Relaxed structures: Zn0.3125Cd0.6875Se/Cd0.4375Mg0.5625S0.375Se0.625 on InP(001)

Each layer is strained to the substrate's lattice, and an alloy is one quasirandom cell.

A superlattice of the two layers (Cd25Mg14S7Se41Zn9), relaxed in r2SCAN:
96
Lattice="8.3226 0 0 0 8.3226 0 0 0 36.0573" pbc="T T T"
Zn 4.181 0.023 0.726
Zn 8.298 0.02 0.719
Cd 4.172 4.149 0.71
Zn 8.301 4.14 0.716
Se 2.078 0.003 2.029
Se 6.241 0.091 2.121
Se 1.964 4.169 2.129
Se 6.344 4.064 2.207
Zn 6.266 2.056 3.637
Cd 2.071 2.056 3.674
Cd 2.062 6.278 3.677
Cd 6.256 6.263 3.689
Se 4.28 2.08 5.115
Se 8.211 2.064 5.146
Se 0.013 6.237 5.309
Se 4.144 6.239 5.277
Cd 0.014 0.046 6.83
Cd 4.138 0.054 6.816
Cd 0.017 4.095 6.838
Cd 4.14 4.103 6.826
Se 6.24 0.004 8.385
Se 6.237 4.156 8.413
Se 2.07 0.115 8.478
Se 2.081 4.032 8.508
Zn 2.055 2.055 9.989
Cd 6.267 2.066 9.999
Cd 2.054 6.249 9.981
Cd 6.27 6.257 9.984
Se 4.054 1.974 11.423
Se 0.104 2.081 11.515
Se 8.31 6.238 11.646
Se 4.173 6.348 11.556
Zn 0.001 0.038 12.929
Zn 4.171 0.043 12.933
Zn 8.317 4.12 12.932
Cd 4.183 4.116 12.951
Se 2.084 0.018 14.253
Se 6.25 0.134 14.316
Se 6.367 4.041 14.434
Se 1.967 4.158 14.355
Cd 6.287 6.287 15.849
Cd 2.049 2.056 15.916
Zn 6.285 2.051 15.891
Cd 2.046 6.282 15.88
Se 4.274 2.118 17.34
Se 8.217 2.041 17.433
Se 4.167 6.21 17.431
Se 0.004 6.277 17.527
Mg 0.007 4.139 18.907
Mg 4.163 4.141 18.91
Mg 0.066 0.021 18.997
Cd 4.122 0.03 18.969
Se 2.081 4.144 20.417
Se 6.249 4.162 20.375
S 2.028 0.015 20.471
Se 6.305 0.006 20.455
Mg 2.062 2.023 21.885
Mg 2.062 6.299 21.866
Cd 6.285 2.111 22.027
Cd 6.282 6.219 22.024
Se 4.076 2.06 23.444
Se 4.073 6.269 23.448
Se 0.114 2.127 23.54
Se 0.113 6.213 23.541
Cd 4.077 4.161 25.023
Cd 0.024 0.012 25.126
Cd 4.146 0.008 25.09
Mg 0.099 4.166 25.071
Se 6.28 4.099 26.48
S 2.106 0.005 26.62
S 6.226 0.056 26.557
S 2.04 4.163 26.558
Mg 2.129 2.099 27.904
Mg 2.137 6.229 27.887
Mg 6.182 2.031 28.001
Cd 6.205 6.27 27.996
S 4.119 2.133 29.34
Se 0.031 2.074 29.377
Se 0.101 6.249 29.426
S 4.064 6.192 29.384
Cd 4.042 0.01 30.798
Mg 4.103 4.154 30.758
Mg 0.102 0.013 30.877
Mg 0.038 4.15 30.865
Se 6.206 4.169 32.215
Se 6.27 8.318 32.213
Se 2.1 4.165 32.381
S 2.018 8.321 32.389
Mg 2.053 2.012 33.788
Cd 6.26 2.078 33.819
Cd 6.256 6.249 33.841
Mg 2.048 6.313 33.819
Se 4.102 1.961 35.302
Se 4.108 6.368 35.341
Se 0.046 2.08 35.398
Se 0.03 6.244 35.439
